Relaxed point defects in Na3CaMg5Al3P8 (P1)

Each is one defect in a periodic cell, named by the atoms that it adds and removes. Nearby atoms may have rearranged, and its site needn't be the most stable one. Unless it was free, the lattice is the bulk crystal's, which may come from another functional.

One interstitial P atom (Al9Ca3Mg15Na9P25, charge -2, atomic moments summing to 0.5 μB), relaxed in r2SCAN:
61
Lattice="-7.1532 0.0292 -7.0452 -0.0098 8.2938 -7.0447 7.1957 -8.2888 -7.0037" pbc="T T T"
P 0.525 0.794 -19.202
Al -0.576 -1.108 -18.499
Al 0.749 1.166 -16.766
Al -3.019 3.133 -16.736
Mg 0.671 -3.141 -16.573
P -0.444 -0.907 -16.056
P -0.777 3.064 -15.912
P -4.071 5.134 -15.945
P 3.037 0.964 -15.822
Na 1.828 -0.985 -14.081
Na -1.79 1.07 -14.071
Ca -1.781 5.172 -14.089
Na -5.367 7.248 -14.065
Na 1.807 -5.185 -13.962
Ca -1.741 -2.992 -14.037
Na 5.386 0.993 -14.01
P 4.265 -5.171 -12.254
P 0.476 -2.789 -12.326
P 4.324 -1.085 -12.192
P -2.87 -0.971 -12.217
P -3.018 3.147 -12.17
P -6.603 5.228 -12.219
P 0.564 1.028 -12.092
Mg -0.515 -5.14 -11.556
Mg -4.186 1.034 -11.566
Mg 3.026 0.995 -11.593
Mg -0.617 3.156 -11.554
Mg 3.033 -7.302 -11.524
Mg 2.956 -3.06 -11.501
Al -0.618 -0.942 -11.513
Mg -4.182 5.246 -11.519
P 1.843 -5.14 -10.627
Al 0.596 1.109 -9.667
Al -3.03 3.098 -9.704
Al 4.01 -5.194 -9.634
Mg 0.697 -3.093 -9.635
Mg -2.986 -0.952 -9.609
Mg 4.233 -0.959 -9.569
Mg 0.66 5.141 -9.612
Mg -2.943 7.241 -9.576
P -0.517 -0.911 -9.005
P 2.875 1.173 -8.955
P -0.482 7.308 -8.997
P 6.457 -5.273 -8.873
P -4.271 1.17 -8.947
P -0.705 3.048 -8.943
P -4.062 5.061 -8.892
P 3.182 -3.048 -8.707
Na 1.845 -5.173 -7.051
Na 1.839 -0.992 -7.043
Na -1.778 1.054 -7.01
Na 1.782 3.11 -6.998
Ca -1.793 5.132 -6.979
P 0.559 -2.999 -5.193
P -2.806 -1.061 -5.195
P 4.19 -5.159 -5.101
P 0.534 0.933 -5.027
Mg 3.004 -3.059 -4.512
Mg -0.63 3.091 -4.453
Al -0.57 -1.064 -4.419
Al 0.575 1.085 -2.579

One interstitial Ca atom (Al9Ca4Mg15Na9P24, charge +2), relaxed in r2SCAN:
61
Lattice="-7.1532 0.0292 -7.0452 -0.0098 8.2938 -7.0447 7.1957 -8.2888 -7.0037" pbc="T T T"
Al -0.511 -0.882 -18.418
Al -2.983 3.157 -16.731
Mg 0.692 -2.999 -16.603
Al 0.655 1.238 -16.528
P -0.439 -0.824 -15.961
P -3.999 5.143 -15.987
P 2.967 1.257 -15.939
P -0.669 3.151 -15.889
Ca 1.887 -4.963 -13.962
Ca -1.745 -2.99 -14.01
Na 1.864 -0.883 -14.015
Na -1.761 1.145 -14.009
Na -4.773 6.668 -13.995
P 0.641 -2.917 -12.207
P -2.764 -0.951 -12.225
P 4.441 -0.926 -12.218
P -6.559 5.455 -12.205
P 4.211 -5.058 -12.149
P 0.598 1.027 -12.069
P -2.99 3.203 -12.134
P 0.628 -7.113 -11.876
Mg -4.132 1.067 -11.627
Mg 3.106 -7.225 -11.507
Mg 3.097 -2.909 -11.469
Mg 3.033 1.07 -11.538
Mg -0.577 3.182 -11.531
Mg -0.61 -4.996 -11.437
Al -0.525 -0.95 -11.447
Mg -4.121 5.273 -11.435
Al 4.189 -5.093 -9.658
Al -2.981 3.147 -9.687
Mg -2.922 -0.914 -9.621
Mg 4.252 -0.876 -9.551
Al 0.635 1.155 -9.631
Mg 0.695 5.182 -9.632
Mg -2.99 7.387 -9.582
Mg 0.736 -3.053 -9.538
P -0.52 7.372 -9.118
P -0.465 -0.879 -8.98
P 6.547 -5.215 -8.898
P 3.185 -3.105 -8.862
P -4.312 1.22 -8.929
P 2.93 1.218 -8.922
P -0.68 3.1 -8.898
P -4.048 5.148 -8.832
Na -6.412 0.248 -7.186
Na 1.876 -0.96 -7.057
Na 5.102 -7.018 -6.97
Na 1.854 -5.08 -6.952
Ca -1.693 -3.08 -7.006
Na -1.758 1.1 -7.015
Na 1.846 3.134 -7.023
Ca -1.708 5.295 -7.024
P 0.6 -2.952 -5.208
P -2.795 -0.997 -5.167
P 4.187 -5.084 -5.1
P 0.567 1.019 -5.142
Mg -0.564 3.224 -4.561
Mg 3.029 -2.98 -4.504
Al -0.539 -1.009 -4.503
Al 0.58 1.147 -2.787

One interstitial Mg atom (Al9Ca3Mg16Na9P24, charge +1, atomic moments summing to 0.2 μB), relaxed in r2SCAN:
61
Lattice="-7.1532 0.0292 -7.0452 -0.0098 8.2938 -7.0447 7.1957 -8.2888 -7.0037" pbc="T T T"
Al -0.457 -0.881 -18.542
Al -3.033 3.148 -16.754
Al 0.591 1.144 -16.666
Mg 0.814 -3.151 -16.488
P -0.518 -0.969 -16.069
P -0.718 3.068 -15.96
P 2.867 1.111 -15.93
P -4.059 5.128 -15.931
Ca -1.802 -3.097 -14.06
Na 1.764 -0.962 -14.066
Na 1.849 -5.2 -14.018
Na 5.407 1.049 -14.024
Na -1.781 1.103 -14.015
Na 1.765 3.117 -14.014
Ca -1.79 5.186 -14.046
P 0.482 -2.982 -12.261
P -2.822 -1.022 -12.253
P -3.021 3.162 -12.154
P 0.645 -7.224 -12.085
P 4.239 -5.08 -12.053
P 4.393 -1.085 -12.139
P 0.548 0.948 -12.079
P -6.651 5.305 -12.142
Mg 2.825 -3.031 -11.633
Mg -4.128 1.016 -11.581
Mg 2.991 0.998 -11.568
Mg 3.076 -7.272 -11.533
Mg -0.628 -5.128 -11.529
Al -0.6 -1.025 -11.465
Mg -0.617 3.117 -11.528
Mg -4.166 5.259 -11.505
Mg 5.384 -3.101 -10.558
Al -3.015 3.104 -9.692
Al 4.109 -5.31 -9.57
Mg 0.63 -3.138 -9.598
Mg -2.974 -0.969 -9.606
Al 0.577 1.084 -9.642
Mg 0.655 5.114 -9.593
Mg -2.972 7.306 -9.589
Mg 4.114 -0.847 -9.482
P 3.132 -3.197 -8.959
P -0.502 -0.954 -8.988
P -0.514 7.301 -8.963
P 6.496 -5.25 -8.942
P -4.253 1.172 -8.943
P 2.857 1.213 -8.929
P -0.704 3.018 -8.9
P -4.002 5.103 -8.841
Na -5.297 -1.008 -7.054
Ca -1.725 5.188 -7.05
Na 1.797 -1.031 -7.006
Na -1.784 1.013 -7.025
Na 1.841 3.129 -7.011
P 0.551 -3.033 -5.177
P -2.821 -1.03 -5.177
P 4.139 -5.173 -5.135
P 0.593 0.838 -5.045
Mg -0.491 2.953 -4.574
Mg 2.988 -3.051 -4.486
Al -0.583 -1.105 -4.399
Al 0.614 1.029 -2.599

One interstitial Al atom (Al10Ca3Mg15Na9P24, charge +3), relaxed in r2SCAN:
61
Lattice="-7.1532 0.0292 -7.0452 -0.0098 8.2938 -7.0447 7.1957 -8.2888 -7.0037" pbc="T T T"
Al -0.517 -1.047 -18.428
Mg 0.673 -3.127 -16.588
Al 0.591 1.149 -16.639
Al -3.036 3.09 -16.562
P -0.446 -0.894 -15.969
P 2.969 1.296 -15.981
P -0.727 3.067 -15.984
P -4.033 5.096 -15.975
Na 1.789 -5.142 -14.069
Na -5.323 7.216 -14.099
Ca -1.55 -2.708 -13.976
Na 1.852 -0.998 -14.036
Na -1.831 1.11 -13.974
Ca -1.808 5.207 -13.996
Na 5.774 0.674 -13.927
Na 1.256 3.082 -13.908
P 4.191 -5.142 -12.387
P -2.795 -0.976 -12.181
P 4.392 -1.038 -12.167
P -6.612 5.301 -12.19
P 0.592 -2.964 -12.144
P 0.557 0.981 -12.051
P -3.031 3.167 -12.134
P 0.623 -7.325 -11.984
Mg 3.076 -7.294 -11.754
Mg 3.021 -3.032 -11.679
Mg -0.578 -5.134 -11.557
Mg 3.014 0.995 -11.583
Mg -4.157 1.046 -11.531
Mg -0.663 3.134 -11.457
Mg -4.182 5.26 -11.489
Al -0.55 -0.993 -11.377
Al 4.17 -5.153 -10.111
Al -3.051 3.127 -9.656
Mg 4.232 -0.985 -9.566
Mg -2.957 -0.948 -9.567
Al 0.591 1.113 -9.613
Mg 0.674 5.099 -9.602
Mg -2.979 7.327 -9.607
Mg 0.691 -3.126 -9.539
P 2.905 1.132 -8.953
P -0.503 7.285 -8.991
P 6.297 -5.29 -8.857
P -0.47 -0.941 -8.935
P -4.295 1.178 -8.9
P -0.709 3.036 -8.872
P -4.092 5.133 -8.85
P 3.217 -3.348 -8.814
Al 4.09 -5.318 -7.605
Na -1.738 0.988 -7.054
Ca -1.727 5.221 -7.093
Na 1.798 -0.959 -6.963
Na 1.831 3.109 -6.979
P 4.178 -5.146 -5.313
P 0.555 -3.017 -5.173
P -2.813 -1.044 -5.176
P 0.545 0.933 -5.005
Mg -0.592 3.098 -4.638
Mg 3.005 -3.033 -4.527
Al -0.574 -1.072 -4.418
Al 0.59 1.017 -2.593

One interstitial Al atom (Al10Ca3Mg15Na9P24, charge +2, atomic moments summing to 0.4 μB), loosely relaxed in r2SCAN:
61
Lattice="-7.1532 0.0292 -7.0452 -0.0098 8.2938 -7.0447 7.1957 -8.2888 -7.0037" pbc="T T T"
Al -0.522 -1.035 -18.441
Mg 0.68 -3.136 -16.619
Al 0.591 1.15 -16.641
Al -3.063 3.098 -16.622
P -0.451 -0.904 -15.983
P 2.962 1.293 -15.972
P -0.73 3.068 -15.963
P -4.052 5.115 -15.928
Na 1.791 -5.135 -14.064
Ca -1.585 -2.796 -14.001
Na 1.853 -1 -14.044
Na 5.781 0.707 -13.952
Na -1.835 1.095 -13.988
Ca -1.807 5.2 -14.013
Na 1.256 3.079 -13.905
P 4.204 -5.135 -12.355
P 0.585 -2.976 -12.165
P -2.801 -0.995 -12.189
P 4.392 -1.036 -12.185
P -6.607 5.329 -12.226
P -3.028 3.167 -12.139
P 0.62 -7.309 -11.994
P 0.551 0.965 -12.045
Mg 3.073 -7.277 -11.705
Mg 3.015 -3.027 -11.634
Mg -4.151 1.035 -11.551
Mg -0.591 -5.133 -11.535
Mg 3.003 0.976 -11.544
Mg -0.658 3.125 -11.457
Mg -4.179 5.27 -11.509
Al -0.561 -1.015 -11.392
Al 4.217 -5.14 -10.064
Al -3.05 3.129 -9.667
Mg 0.692 -3.13 -9.555
Mg -2.966 -0.951 -9.565
Mg 4.215 -0.997 -9.568
Al 0.594 1.095 -9.603
Mg 0.667 5.111 -9.587
Mg -2.975 7.337 -9.608
P -0.497 7.309 -9.007
P 6.397 -5.292 -8.929
P 3.192 -3.32 -8.855
P -0.484 -0.951 -8.943
P 2.891 1.112 -8.92
P -4.285 1.183 -8.92
P -0.711 3.034 -8.876
P -4.084 5.139 -8.87
Al 4.082 -5.313 -7.526
Na -5.301 -1.049 -7.057
Ca -1.738 5.224 -7.083
Na 1.811 -0.989 -6.976
Na -1.75 1.003 -7.044
Na 1.832 3.108 -6.987
P 4.147 -5.161 -5.151
P 0.552 -3.023 -5.164
P -2.811 -1.029 -5.182
P 0.558 0.916 -5.054
Mg -0.555 3.102 -4.628
Mg 2.994 -3.032 -4.484
Al -0.569 -1.065 -4.427
Al 0.602 1.056 -2.639

P in place of one Na atom (Al9Ca3Mg15Na8P25, charge +2), relaxed in r2SCAN:
60
Lattice="-7.1532 0.0292 -7.0452 -0.0098 8.2938 -7.0447 7.1957 -8.2888 -7.0037" pbc="T T T"
P 0.538 0.914 -19.084
Al -0.581 -1.057 -18.454
Al 0.523 1.081 -16.674
Al -2.999 3.135 -16.749
Mg 0.609 -3.166 -16.597
P -0.51 -0.972 -15.975
P 2.832 1.115 -15.957
P -0.701 3.049 -15.959
P -4.044 5.138 -15.898
Na -1.764 1.064 -14.051
Ca -1.753 -3.018 -13.964
Na 1.761 -0.982 -13.981
Na 1.725 3.124 -13.978
Na -5.401 7.277 -14.031
Na 5.433 1.026 -13.936
P 4.004 -5.174 -12.654
P 0.54 -2.937 -12.188
P 4.345 -1.085 -12.219
P -2.837 -0.961 -12.152
P -2.96 3.155 -12.212
P -6.659 5.254 -12.198
P 0.581 0.961 -12.075
Mg -4.186 1.076 -11.696
Mg 2.986 -7.259 -11.564
Mg -0.543 -5.152 -11.59
Mg 2.977 -3.102 -11.551
Mg 3.038 1.002 -11.581
Mg -0.532 3.133 -11.57
Mg -4.23 5.189 -11.638
Al -0.567 -0.997 -11.418
Al -2.883 3.101 -9.842
Al 0.641 1.087 -9.651
Mg 0.623 -3.132 -9.594
Mg 4.185 -0.99 -9.598
Mg 0.687 5.149 -9.601
Mg -2.975 7.354 -9.563
Mg -2.947 -0.957 -9.547
Al 4.042 -5.239 -9.238
P 6.35 -5.268 -8.973
P -0.52 7.327 -8.957
P 3.079 -3.2 -8.887
P -0.491 -0.92 -8.936
P 2.918 1.158 -8.938
P -4.33 1.36 -8.854
P -0.673 3.039 -8.934
P -4.081 4.913 -8.807
P -4.613 3.162 -7.37
Na 1.789 3.114 -7.057
Ca -1.697 5.254 -7.063
Ca -1.735 -3.098 -7.022
Na 1.811 -1.021 -7.03
Na -1.679 0.966 -7.033
P 0.577 -2.98 -5.172
P 4.173 -5.141 -5.125
P -2.856 -1.067 -5.098
P 0.506 0.946 -4.985
Mg -0.767 3.096 -4.594
Mg 3.011 -3.041 -4.459
Al -0.584 -1.084 -4.39
Al 0.485 1.104 -2.588

P in place of one Na atom (Al9Ca3Mg15Na8P25, charge -2), loosely relaxed in r2SCAN:
60
Lattice="-7.1532 0.0292 -7.0452 -0.0098 8.2938 -7.0447 7.1957 -8.2888 -7.0037" pbc="T T T"
Al -0.489 -0.98 -18.551
Al 0.672 1.295 -16.723
Al -3.04 3.109 -16.712
Mg 0.72 -3.099 -16.475
P -0.588 -0.573 -16.191
P 2.93 1.244 -15.985
P -0.707 3.14 -15.914
P -4.012 5.143 -15.93
P 0.415 -1.614 -14.529
Na -1.854 1.166 -14.104
Na 1.837 -5.08 -14.003
Ca -1.793 -3.294 -14.034
Na 5.366 1.057 -14.02
Na 1.773 3.111 -14.014
Al -0.389 -1.059 -12.403
P -2.771 -1.056 -12.286
P 4.246 -5.13 -12.155
P 4.419 -1.042 -12.233
P -2.987 3.126 -12.186
P -6.562 5.318 -12.182
P 0.63 -7.25 -12.125
P 0.617 -3.139 -12.029
P 0.527 1.023 -11.979
Mg 2.967 0.929 -11.643
Mg -4.099 0.971 -11.576
Mg 3.073 -7.25 -11.546
Mg -0.635 -5.157 -11.463
Mg 3.028 -3.023 -11.547
Mg -0.607 3.156 -11.477
Mg -4.133 5.214 -11.473
Al 4.185 -5.164 -9.71
Mg -2.712 -0.991 -9.677
Al -2.974 3.063 -9.7
Mg 4.145 -0.955 -9.604
Al 0.533 1.008 -9.578
Mg 0.63 -2.978 -9.538
Mg 0.678 5.149 -9.544
Mg -3.065 7.311 -9.49
P -4.196 1.108 -8.967
P 2.863 1.154 -8.951
P -0.522 7.335 -8.952
P 6.504 -5.307 -8.895
P 3.157 -3.18 -8.875
P -0.681 3.036 -8.867
P -3.976 5.006 -8.906
P -0.457 -0.903 -8.617
Ca -1.729 -3.023 -6.983
Na -5.244 -1.001 -7.046
Na 1.879 -1.018 -6.971
Na 1.829 3.105 -6.997
Ca -1.777 5.167 -7.003
Na -1.774 1.044 -6.95
P 4.13 -5.2 -5.077
P 0.572 -2.992 -5.107
P -2.825 -1.036 -5.11
P 0.586 0.935 -4.996
Mg 3.023 -3.049 -4.46
Mg -0.56 3.123 -4.475
Al -0.58 -1.04 -4.372
Al 0.641 1.054 -2.58

P in place of one Na atom (Al9Ca3Mg15Na8P25, charge -4), relaxed in r2SCAN:
60
Lattice="-7.1532 0.0292 -7.0452 -0.0098 8.2938 -7.0447 7.1957 -8.2888 -7.0037" pbc="T T T"
Al -0.617 -1.021 -18.691
Al -2.999 3.045 -16.72
P -1.116 -0.953 -16.46
Mg 0.679 -2.834 -16.39
Al 0.619 0.744 -16.231
P -3.964 5.109 -15.968
P -0.714 2.954 -15.806
Mg 3.682 -0.881 -15.269
P 1.065 -1.045 -14.477
Ca -1.658 -3.005 -14.211
Na -1.937 1.009 -14.2
Na 1.743 -5.491 -13.966
Na 1.748 3.112 -13.975
Mg 2.634 -2.743 -13.08
P 4.388 -0.98 -12.678
Al -0.165 -1.014 -12.452
P -2.651 -1.002 -12.284
P 4.174 -4.996 -12.162
P -6.5 5.317 -12.188
P -3.009 3.194 -12.071
P 0.712 -7.406 -11.986
P 0.483 -3.224 -12.031
P 0.552 1.102 -11.895
Mg 3.01 0.996 -11.789
Mg -4.084 0.98 -11.571
Mg 3.17 -7.29 -11.397
Mg -0.609 3.205 -11.442
Mg -0.537 -5.366 -11.316
Mg -4.082 5.357 -11.315
Mg 3.715 -1.239 -9.982
Al 4.113 -4.977 -9.74
Mg -2.658 -1.021 -9.688
Al -2.958 3.033 -9.616
Mg 0.733 5.22 -9.554
Mg 0.684 -3.116 -9.543
Al 0.567 1.005 -9.544
P -4.182 1.06 -8.972
P 2.874 1.086 -9.001
P 2.995 -6.904 -8.899
P 6.544 -5.171 -8.915
P -0.569 7.366 -8.945
P -0.648 3.036 -8.844
P -4.014 4.913 -8.715
P 3.024 -3.212 -8.647
P -0.411 -0.957 -8.646
Na 5.559 -7.011 -6.99
Ca -1.71 -3.034 -6.978
Na -5.205 -1.001 -6.99
Na 1.919 -1.022 -6.991
Na 1.875 3.134 -6.971
Ca -1.548 5.094 -7.02
Na -1.771 1.031 -6.929
P -2.8 -1.032 -5.227
P 4.246 -5.185 -5.077
P 0.598 -2.958 -5.073
P 0.579 0.951 -4.977
Mg 3.109 -3.051 -4.531
Mg -0.589 3.176 -4.465
Al -0.655 -1.024 -4.33
Al 0.62 1.075 -2.578

P in place of one Na atom (Al9Ca3Mg15Na8P25, charge -1, atomic moments summing to 0.5 μB), relaxed in r2SCAN:
60
Lattice="-7.1532 0.0292 -7.0452 -0.0098 8.2938 -7.0447 7.1957 -8.2888 -7.0037" pbc="T T T"
Al -0.507 -1.036 -18.535
Al 0.666 1.28 -16.658
Al -3.04 3.128 -16.718
Mg 0.738 -3.141 -16.494
P -0.585 -0.658 -16.122
P 2.93 1.233 -15.959
P -0.702 3.143 -15.921
P -4.008 5.156 -15.937
P 0.516 -1.611 -14.478
Na -1.855 1.195 -14.086
Na 1.856 -5.147 -14.025
Ca -1.838 -3.297 -14.044
Na 5.381 1.041 -14.027
Na 1.781 3.138 -14.011
P -2.753 -1.042 -12.314
P 4.224 -5.147 -12.159
Al -0.393 -1.01 -12.243
P 4.414 -1.047 -12.222
P -2.985 3.139 -12.178
P -6.565 5.296 -12.179
P 0.584 -3.136 -12.11
P 0.606 -7.298 -12.047
P 0.56 1.063 -12.001
Mg 3.027 -3.034 -11.578
Mg -4.103 0.988 -11.587
Mg 2.994 0.95 -11.646
Mg 3.063 -7.268 -11.528
Mg -0.644 -5.187 -11.465
Mg -0.607 3.18 -11.474
Mg -4.13 5.228 -11.476
Al 4.171 -5.172 -9.716
Mg -2.737 -0.977 -9.676
Al -2.973 3.07 -9.701
Mg 0.612 -2.984 -9.562
Mg 4.118 -0.959 -9.612
Al 0.55 1.037 -9.593
Mg 0.682 5.159 -9.549
Mg -3.042 7.314 -9.499
P -4.2 1.115 -8.973
P 2.879 1.168 -8.956
P 6.493 -5.295 -8.892
P 3.127 -3.181 -8.909
P -0.678 3.044 -8.87
P -3.976 5.021 -8.895
P -0.514 7.341 -8.948
P -0.454 -0.897 -8.692
Ca -1.728 -3.008 -6.982
Na -5.241 -1.008 -7.047
Na 1.852 -1.004 -6.988
Na -1.774 1.034 -6.961
Na 1.828 3.106 -6.994
Ca -1.767 5.161 -7.013
P 4.136 -5.18 -5.092
P 0.58 -2.98 -5.118
P -2.82 -1.031 -5.115
P 0.585 0.934 -5.004
Mg 3.023 -3.034 -4.464
Mg -0.578 3.106 -4.487
Al -0.577 -1.038 -4.37
Al 0.639 1.055 -2.589

P in place of one Na atom (Al9Ca3Mg15Na8P25, charge -3, atomic moments summing to 0.4 μB), relaxed in r2SCAN:
60
Lattice="-7.1532 0.0292 -7.0452 -0.0098 8.2938 -7.0447 7.1957 -8.2888 -7.0037" pbc="T T T"
P 0.688 0.9 -18.964
Al -0.586 -1.053 -18.644
Al -3.003 3.064 -16.726
Mg 0.712 -2.947 -16.421
P -1.022 -0.99 -16.367
Al 0.633 0.895 -16.356
P -3.971 5.116 -15.966
P -0.712 2.985 -15.84
Mg 3.802 -0.884 -15.406
P 0.901 -0.932 -14.61
Ca -1.724 -3.064 -14.181
Na -1.919 1.052 -14.177
Na 1.761 -5.515 -13.965
Na 1.748 3.105 -13.971
Mg 2.699 -2.814 -13.05
P 4.372 -0.992 -12.591
Al -0.252 -0.996 -12.464
P -2.688 -0.998 -12.296
P 4.174 -4.998 -12.163
P -6.491 5.302 -12.171
P 0.492 -3.183 -12.096
P -3.008 3.188 -12.06
P 0.568 1.084 -11.917
Mg 3.022 1.008 -11.727
Mg -4.103 0.987 -11.565
Mg 3.191 -7.286 -11.398
Mg -0.557 -5.304 -11.355
Mg -0.605 3.19 -11.445
Mg -4.06 5.355 -11.32
Mg 3.76 -1.235 -9.909
Al 4.116 -4.973 -9.739
Mg -2.671 -1.014 -9.689
Mg 0.687 -3.086 -9.586
Al 0.576 0.994 -9.554
Al -2.958 3.025 -9.606
Mg 0.722 5.205 -9.554
P -4.198 1.058 -8.962
P 2.893 1.09 -9.001
P 3.012 -6.9 -8.898
P 6.537 -5.188 -8.9
P -0.589 7.354 -8.925
P -0.643 3.025 -8.844
P 3.006 -3.219 -8.652
P -0.415 -0.957 -8.667
P -4.009 4.927 -8.697
Na 5.547 -7.029 -6.951
Ca -1.701 -3.026 -6.985
Na -5.184 -1.027 -6.988
Na 1.884 -1.027 -6.977
Na 1.886 3.126 -6.976
Ca -1.524 5.079 -7.011
Na -1.761 1.024 -6.937
P -2.804 -1.028 -5.225
P 4.23 -5.169 -5.088
P 0.582 -2.961 -5.068
P 0.566 0.943 -4.969
Mg 3.081 -3.043 -4.519
Mg -0.596 3.154 -4.462
Al -0.661 -1.03 -4.326
Al 0.607 1.067 -2.572

P in place of one Ca atom (Al9Ca2Mg15Na9P25, charge +1), relaxed in r2SCAN:
60
Lattice="-7.1532 0.0292 -7.0452 -0.0098 8.2938 -7.0447 7.1957 -8.2888 -7.0037" pbc="T T T"
Al -0.453 -1.086 -18.507
Al -3.043 3.098 -16.77
Al 0.598 1.136 -16.707
Mg 0.754 -3.116 -16.529
P 2.932 1.237 -16.078
P -0.472 -0.919 -16.05
P -0.724 3.034 -15.964
P -4.061 5.083 -15.93
Na 1.739 -0.975 -14.079
Na -5.367 7.26 -14.115
Na 1.718 -5.239 -14.02
Ca -1.804 -3.106 -14.017
Na -1.802 1.071 -14.031
Na 1.767 3.132 -14.044
Ca -1.767 5.195 -14.043
P 4.74 -3.178 -13.657
P 4.438 -1.241 -12.387
P 4.174 -5.009 -12.303
P 0.515 -3.01 -12.233
P -2.848 -1.038 -12.245
P 0.547 0.907 -12.156
P 0.556 -7.324 -12.093
P -2.967 3.176 -12.09
P -6.465 5.3 -12.114
Mg 2.977 0.94 -11.654
Mg 3.011 -7.29 -11.628
Mg -4.14 1.043 -11.576
Mg -4.061 5.296 -11.564
Mg -0.635 -5.17 -11.534
Al -0.615 -1.047 -11.476
Mg -0.543 3.12 -11.521
Mg 2.866 -3.028 -11.447
Al 0.601 1.042 -9.698
Al 4.179 -5.102 -9.644
Mg 0.591 -3.149 -9.575
Mg -3.005 -0.981 -9.601
Mg 4.23 -1.024 -9.557
Al -2.896 3.071 -9.629
Mg -2.879 7.366 -9.551
Mg 0.582 5.155 -9.492
P -0.525 -0.964 -9.009
P 2.924 1.082 -9.046
P 6.474 -5.217 -8.934
P 3.078 -3.17 -8.889
P -4.252 1.2 -8.945
P -0.609 2.956 -8.929
P -3.853 5.105 -8.572
Na -1.728 1.033 -7.062
Na 5.462 -7.244 -7.042
Na 1.797 -0.997 -7.027
Na 1.794 3.107 -7.017
P 4.13 -5.211 -5.154
P 0.551 -2.985 -5.171
P -2.768 -0.987 -5.168
P 0.57 1.006 -5.095
Mg -0.586 3.183 -4.581
Mg 2.955 -3.082 -4.466
Al -0.509 -1.001 -4.41
Al 0.622 1.123 -2.666
P -0.427 -0.863 -1.972

P in place of one Ca atom (Al9Ca2Mg15Na9P25, charge -1), loosely relaxed in r2SCAN:
60
Lattice="-7.1532 0.0292 -7.0452 -0.0098 8.2938 -7.0447 7.1957 -8.2888 -7.0037" pbc="T T T"
Al -0.558 -1.083 -18.514
Al -3.017 3.115 -16.757
Mg 0.644 -3.118 -16.568
Al 0.573 1.078 -16.627
P -0.598 -0.939 -16.034
P -0.707 3.051 -15.945
P -4.04 5.099 -15.921
P 2.85 1.08 -15.839
Ca -1.783 -3.124 -14.053
P 4.664 -2.444 -14.15
Na 1.698 -0.973 -14.069
Na 1.843 -5.29 -13.964
Na -1.829 1.085 -14.049
Na 1.78 3.154 -14.033
Ca -1.779 5.207 -13.992
P 4.304 -1.085 -12.319
P 0.575 -3 -12.223
P -2.811 -1.026 -12.239
P 0.521 0.956 -12.129
P -2.994 3.216 -12.074
P -6.526 5.329 -12.143
P 0.556 -7.36 -12.014
P 4.087 -5.365 -12.016
Mg 2.972 1.013 -11.676
Mg 3.069 -3.188 -11.625
Mg -4.113 1.052 -11.587
Mg -0.582 -5.164 -11.52
Al -0.57 -1.048 -11.47
Mg -0.575 3.161 -11.495
Mg 3 -7.457 -11.394
Mg -4.118 5.337 -11.417
Al 0.582 1.088 -9.68
Al 4.123 -5.304 -9.648
Mg 0.688 -3.139 -9.602
Mg 4.101 -1.081 -9.595
Mg -2.966 -0.974 -9.599
Al -2.928 3.092 -9.596
Mg 0.604 5.198 -9.486
Mg -2.8 7.279 -9.342
P -0.49 -0.956 -9.001
P 2.906 1.112 -9.04
P -4.21 1.185 -8.967
P 6.472 -5.245 -8.897
P 3.101 -3.269 -8.874
P -0.626 3.007 -8.91
P -4.086 5.067 -8.707
Na 5.475 -7.277 -7.008
Na -5.327 -1 -7.021
Na 1.812 -1.01 -7.024
Na -1.826 1.094 -6.965
Na 1.779 3.149 -6.981
P 0.574 -2.966 -5.161
P 4.17 -5.156 -5.123
P -2.736 -1.045 -5.119
P 0.603 1.068 -5.143
Mg -0.707 3.226 -4.639
Mg 2.98 -3.056 -4.461
Al -0.476 -0.942 -4.415
Al 0.669 1.215 -2.716
P -0.292 -0.779 -2.032

P in place of one Ca atom (Al9Ca2Mg15Na9P25, charge -3), loosely relaxed in r2SCAN:
60
Lattice="-7.1532 0.0292 -7.0452 -0.0098 8.2938 -7.0447 7.1957 -8.2888 -7.0037" pbc="T T T"
Al -0.513 -0.984 -18.498
Mg 0.633 -3.166 -16.699
Al 0.682 1.095 -16.687
Al -2.944 3.169 -16.702
P -0.402 -0.951 -16.002
P -0.604 3.025 -15.986
P 2.925 1.165 -15.935
P -3.947 5.102 -15.87
P 3.852 -2.449 -14.402
Na 1.978 -5.166 -14.079
Na 5.396 0.952 -14.084
Ca -1.759 -3.14 -14.024
Na 1.739 -0.782 -14.005
Na -1.699 1.079 -14.014
P -6.635 5.331 -12.365
P 0.6 -2.989 -12.227
P -2.775 -1.085 -12.238
P -2.884 3.075 -12.243
P 0.667 -7.33 -12.081
P 4.173 -5.311 -12.097
P 4.445 -0.865 -12.075
P 0.586 1.014 -12.037
Mg 3.194 -3.032 -11.913
Mg -4.109 0.967 -11.667
Mg -4.127 5.196 -11.702
Mg 3.102 -7.413 -11.487
Mg -0.547 -5.168 -11.544
Al -0.523 -1.03 -11.467
Mg 3.047 1.069 -11.508
Mg -0.459 3.332 -11.422
Al -2.927 2.917 -9.795
Al 4.16 -5.225 -9.732
Mg 0.804 -3.143 -9.649
Mg -2.892 -1.044 -9.617
Mg 4.248 -0.978 -9.584
Al 0.63 1.116 -9.607
Mg -2.908 7.217 -9.453
P -4.147 4.8 -9.215
P -0.417 -0.963 -9.019
P -4.214 1.064 -9.032
P 6.495 -5.276 -8.94
P 3.212 -3.204 -8.93
P 2.942 1.174 -8.9
P -0.708 2.986 -8.894
Mg -0.908 5.272 -7.598
Na -5.233 -1.029 -7.183
Ca -1.679 -3.127 -7.053
Na 1.896 -1.05 -7.09
Na 1.847 3.128 -7.099
Na 1.887 -5.11 -7.007
Na -1.794 1.028 -7.002
P 0.629 -2.968 -5.425
P -2.729 -1.096 -5.185
P 4.185 -5.103 -5.075
P 0.596 0.956 -5.117
Mg -0.639 3.116 -4.625
Al -0.452 -1.134 -4.431
Mg 2.85 -3.066 -4.322
Al 0.634 1.08 -2.685
P -0.37 -0.929 -2.054
